Relaxed structures from a DFT study of SiH2OC(CH3)(CHC(CH3)(O)) adsorbed on Mo(321)

They can include metastable forms and reference structures, such as a clean host or a free molecule. Learned potentials proposed many of the starting structures, and made any amorphous part.

A slab (C5H9Mo66O2Si), relaxed in rev-vdW-DF2 with the first 30 atoms held:
83
Lattice="9.9571 0 0 -1.9914 11.1768 0 0 0 25" pbc="T T F"
Mo 0 0 6
Mo 7.966 1.863 6
Mo 5.974 3.726 6
Mo 3.983 5.588 6
Mo 1.991 7.451 6
Mo 0 9.314 6
Mo 2.987 0.532 6.841
Mo 0.996 2.395 6.841
Mo 8.961 4.258 6.841
Mo 6.97 6.121 6.841
Mo 4.978 7.983 6.841
Mo 2.987 9.846 6.841
Mo 5.974 1.065 7.683
Mo 3.983 2.927 7.683
Mo 1.991 4.79 7.683
Mo 0 6.653 7.683
Mo 7.966 8.516 7.683
Mo 5.974 10.379 7.683
Mo 8.961 1.597 8.525
Mo 6.97 3.46 8.525
Mo 4.978 5.322 8.525
Mo 2.987 7.185 8.525
Mo 0.996 9.048 8.525
Mo -0.996 10.911 8.525
Mo 3.983 0.266 9.366
Mo 1.991 2.129 9.366
Mo 0 3.992 9.366
Mo 7.966 5.854 9.366
Mo 5.974 7.717 9.366
Mo 3.983 9.58 9.366
Mo 6.991 0.793 10.214
Mo 5.004 2.655 10.203
Mo 2.984 4.529 10.211
Mo 1.013 6.375 10.223
Mo -0.972 8.252 10.222
Mo 6.996 10.105 10.214
Mo 4.014 6.894 11.043
Mo 0.049 1.309 11.06
Mo 8.02 3.182 11.077
Mo 6.002 5.045 11.053
Mo 2.037 8.748 11.082
Mo 0.045 10.626 11.066
Mo 3.024 1.831 11.861
Mo 1.01 3.721 11.932
Mo -0.964 5.588 11.877
Mo 7.007 7.416 11.91
Mo 5.016 9.266 11.921
Mo 3.026 11.158 11.907
Mo 6.014 2.366 12.748
Mo 3.978 4.221 12.697
Mo 0.008 7.987 12.746
Mo 8.011 0.514 12.757
Mo 7.986 9.842 12.773
Mo 1.989 6.143 12.867
Mo 1.025 1.079 13.497
Mo 8.972 2.897 13.47
Mo 3.009 8.6 13.518
Mo 0.975 10.425 13.493
Mo 6.973 4.739 13.552
Mo 4.91 6.612 13.618
Mo 7.934 7.19 14.19
Mo 5.948 9.057 14.236
Mo 3.977 10.914 14.247
Mo 4.07 1.624 14.306
Mo 2.034 3.43 14.257
Mo 0.018 5.384 14.312
Si 4.965 3.997 14.997
C 3.083 6.791 15.137
H 6.604 4.251 15.315
C 1.733 6.142 15.424
H 2.941 7.877 15.455
O 1.593 4.779 15.748
H 4.806 2.565 15.814
C 4.355 6.344 15.781
O 4.388 5.003 16.235
H 0.898 8.009 16.218
C 0.924 6.937 16.448
H -0.132 6.572 16.491
H 4.904 8.312 16.553
C 4.957 7.243 16.84
H 6.008 6.974 17.021
H 1.342 6.758 17.456
H 4.409 7.129 17.794

A slab (C5H9Mo66O2Si), relaxed in rev-vdW-DF2 with the first 30 atoms held:
83
Lattice="9.9571 0 0 -1.9914 11.1768 0 0 0 25" pbc="T T F"
Mo 0 0 6
Mo 7.966 1.863 6
Mo 5.974 3.726 6
Mo 3.983 5.588 6
Mo 1.991 7.451 6
Mo 0 9.314 6
Mo 2.987 0.532 6.841
Mo 0.996 2.395 6.841
Mo 8.961 4.258 6.841
Mo 6.97 6.121 6.841
Mo 4.978 7.983 6.841
Mo 2.987 9.846 6.841
Mo 5.974 1.065 7.683
Mo 3.983 2.927 7.683
Mo 1.991 4.79 7.683
Mo 0 6.653 7.683
Mo 7.966 8.516 7.683
Mo 5.974 10.379 7.683
Mo 8.961 1.597 8.525
Mo 6.97 3.46 8.525
Mo 4.978 5.322 8.525
Mo 2.987 7.185 8.525
Mo 0.996 9.048 8.525
Mo -0.996 10.911 8.525
Mo 3.983 0.266 9.366
Mo 1.991 2.129 9.366
Mo 0 3.992 9.366
Mo 7.966 5.854 9.366
Mo 5.974 7.717 9.366
Mo 3.983 9.58 9.366
Mo 6.987 0.791 10.215
Mo 5.003 2.644 10.208
Mo 2.992 4.524 10.196
Mo 1.017 6.383 10.208
Mo -0.974 8.251 10.219
Mo 6.992 10.097 10.21
Mo 6.008 5.044 11.046
Mo 0.046 1.31 11.07
Mo 8.018 3.179 11.069
Mo 4.013 6.913 11.066
Mo 2.039 8.746 11.082
Mo 0.046 10.624 11.066
Mo 3.019 1.832 11.879
Mo 1.035 3.717 11.925
Mo -0.958 5.579 11.885
Mo 6.993 7.414 11.914
Mo 5.03 9.3 11.915
Mo 3.022 11.112 11.926
Mo 6.016 2.334 12.744
Mo 4.01 4.247 12.663
Mo 0 7.991 12.736
Mo 8.018 0.529 12.758
Mo 2.019 6.136 12.77
Mo 7.988 9.863 12.774
Mo 1.045 1.107 13.508
Mo 8.983 2.936 13.495
Mo 6.953 4.706 13.543
Mo 0.963 10.407 13.489
Mo 4.99 6.659 13.632
Mo 2.972 8.466 13.658
Mo 2.059 3.511 14.238
Mo -0.157 5.361 14.232
Mo 7.967 7.182 14.207
Mo 6.006 9.126 14.222
Mo 3.966 10.887 14.239
Mo 4.035 1.623 14.294
O 1.808 5.763 14.92
Si 4.928 3.959 14.97
H 6.576 4.177 15.285
C 2.24 7.046 15.387
C 3.655 7.218 15.637
H 4.828 2.5 15.781
C 4.72 6.247 15.874
H 0.267 7.691 16.007
H 3.847 8.174 16.149
O 4.341 4.921 16.235
C 1.292 7.62 16.413
H 6.099 7.773 16.62
H 6.705 6.09 16.738
H 1.599 8.634 16.707
C 5.808 6.723 16.82
H 1.278 6.975 17.313
H 5.446 6.667 17.864

A slab (C5H9Mo66O2Si), relaxed in rev-vdW-DF2 with the first 30 atoms held:
83
Lattice="9.9571 0 0 -1.9914 11.1768 0 0 0 25" pbc="T T F"
Mo 0 0 6
Mo 7.966 1.863 6
Mo 5.974 3.726 6
Mo 3.983 5.588 6
Mo 1.991 7.451 6
Mo 0 9.314 6
Mo 2.987 0.532 6.841
Mo 0.996 2.395 6.841
Mo 8.961 4.258 6.841
Mo 6.97 6.121 6.841
Mo 4.978 7.983 6.841
Mo 2.987 9.846 6.841
Mo 5.974 1.065 7.683
Mo 3.983 2.927 7.683
Mo 1.991 4.79 7.683
Mo 0 6.653 7.683
Mo 7.966 8.516 7.683
Mo 5.974 10.379 7.683
Mo 8.961 1.597 8.525
Mo 6.97 3.46 8.525
Mo 4.978 5.322 8.525
Mo 2.987 7.185 8.525
Mo 0.996 9.048 8.525
Mo -0.996 10.911 8.525
Mo 3.983 0.266 9.366
Mo 1.991 2.129 9.366
Mo 0 3.992 9.366
Mo 7.966 5.854 9.366
Mo 5.974 7.717 9.366
Mo 3.983 9.58 9.366
Mo 6.991 0.796 10.216
Mo 4.999 2.652 10.218
Mo 3.002 4.514 10.224
Mo 1.005 6.378 10.188
Mo -0.976 8.254 10.218
Mo 6.992 10.112 10.213
Mo 0.044 1.314 11.072
Mo 8.006 3.175 11.064
Mo 6.009 5.037 11.067
Mo 4.015 6.909 11.052
Mo 2.026 8.743 11.064
Mo 0.052 10.627 11.076
Mo 3.02 1.854 11.933
Mo 1.004 3.723 11.895
Mo -0.983 5.589 11.862
Mo 7.01 7.446 11.89
Mo 5.017 9.282 11.922
Mo 3.029 11.143 11.905
Mo 4.001 4.229 12.745
Mo 1.978 6.072 12.738
Mo 0.004 7.964 12.745
Mo 7.996 0.525 12.758
Mo 5.992 2.376 12.782
Mo 7.988 9.839 12.771
Mo 0.98 1.103 13.478
Mo 8.961 2.992 13.48
Mo 6.999 4.79 13.472
Mo 4.993 6.616 13.53
Mo 0.978 10.425 13.495
Mo 2.954 8.573 13.6
Mo 7.929 7.193 14.179
Mo 5.967 9.066 14.229
Mo 3.985 10.912 14.245
Mo 4.032 1.55 14.283
Mo 0.084 5.314 14.349
Mo 1.895 3.416 14.405
Si 2.961 6.355 14.993
H 4.599 6.355 15.34
H 2.676 7.978 15.388
O 3.428 2.827 15.887
H -0.364 6.346 16.037
C 1.309 4.82 16.305
O 2.525 5.569 16.426
H 2.606 0.341 16.536
C 2.328 2.477 16.602
C 1.32 3.42 16.755
C 0.13 5.621 16.809
C 2.289 1.125 17.242
H 0.392 3.059 17.203
H -0.685 5.007 17.21
H 1.281 0.886 17.606
H 0.478 6.349 17.558
H 2.986 1.111 18.097

A slab (C5H9Mo66O2Si), relaxed in rev-vdW-DF2 with the first 30 atoms held:
83
Lattice="9.9571 0 0 -1.9914 11.1768 0 0 0 25" pbc="T T F"
Mo 0 0 6
Mo 7.966 1.863 6
Mo 5.974 3.726 6
Mo 3.983 5.588 6
Mo 1.991 7.451 6
Mo 0 9.314 6
Mo 2.987 0.532 6.841
Mo 0.996 2.395 6.841
Mo 8.961 4.258 6.841
Mo 6.97 6.121 6.841
Mo 4.978 7.983 6.841
Mo 2.987 9.846 6.841
Mo 5.974 1.065 7.683
Mo 3.983 2.927 7.683
Mo 1.991 4.79 7.683
Mo 0 6.653 7.683
Mo 7.966 8.516 7.683
Mo 5.974 10.379 7.683
Mo 8.961 1.597 8.525
Mo 6.97 3.46 8.525
Mo 4.978 5.322 8.525
Mo 2.987 7.185 8.525
Mo 0.996 9.048 8.525
Mo -0.996 10.911 8.525
Mo 3.983 0.266 9.366
Mo 1.991 2.129 9.366
Mo 0 3.992 9.366
Mo 7.966 5.854 9.366
Mo 5.974 7.717 9.366
Mo 3.983 9.58 9.366
Mo 6.987 0.792 10.219
Mo 4.999 2.65 10.219
Mo 3.011 4.505 10.221
Mo 1.021 6.378 10.208
Mo -0.982 8.244 10.193
Mo 6.99 10.11 10.219
Mo 0.039 1.304 11.057
Mo 8.016 3.165 11.078
Mo 6.012 5.029 11.066
Mo 4.026 6.899 11.07
Mo 2.019 8.779 11.05
Mo 0.04 10.625 11.074
Mo 3.012 1.818 11.919
Mo 1.021 3.688 11.919
Mo -0.954 5.572 11.877
Mo 6.999 7.423 11.896
Mo 5.034 9.297 11.895
Mo 3.043 11.15 11.915
Mo 2.045 6.09 12.73
Mo -0.007 7.972 12.702
Mo 7.998 9.858 12.733
Mo 8.008 0.53 12.773
Mo 6.016 2.388 12.776
Mo 4.008 4.202 12.792
Mo 8.94 2.965 13.478
Mo 6.969 4.819 13.491
Mo 4.983 6.623 13.48
Mo 0.988 1.065 13.553
Mo 2.99 8.483 13.555
Mo 0.951 10.33 13.668
Mo 7.903 7.186 14.217
Mo 5.974 9.015 14.207
Mo 4 10.906 14.219
Mo 4.004 1.503 14.285
Mo 1.905 3.532 14.267
Mo 0.098 5.365 14.294
Si 0.998 7.75 14.999
H 2.696 7.789 15.233
O 1.802 1.791 15.491
H 0.866 6.3 15.789
C 0.197 10.053 15.845
H 8.072 9.508 15.93
H 0.361 0.088 16.11
C 1.186 11.086 16.136
C 2.928 1.323 16.19
O 0.59 8.746 16.297
C -1.211 10.28 16.355
H 2.07 10.743 16.688
H 3.447 3.244 17.043
C 3.374 2.186 17.339
H -1.212 10.155 17.454
H 4.361 1.861 17.699
H 2.66 2.111 18.178
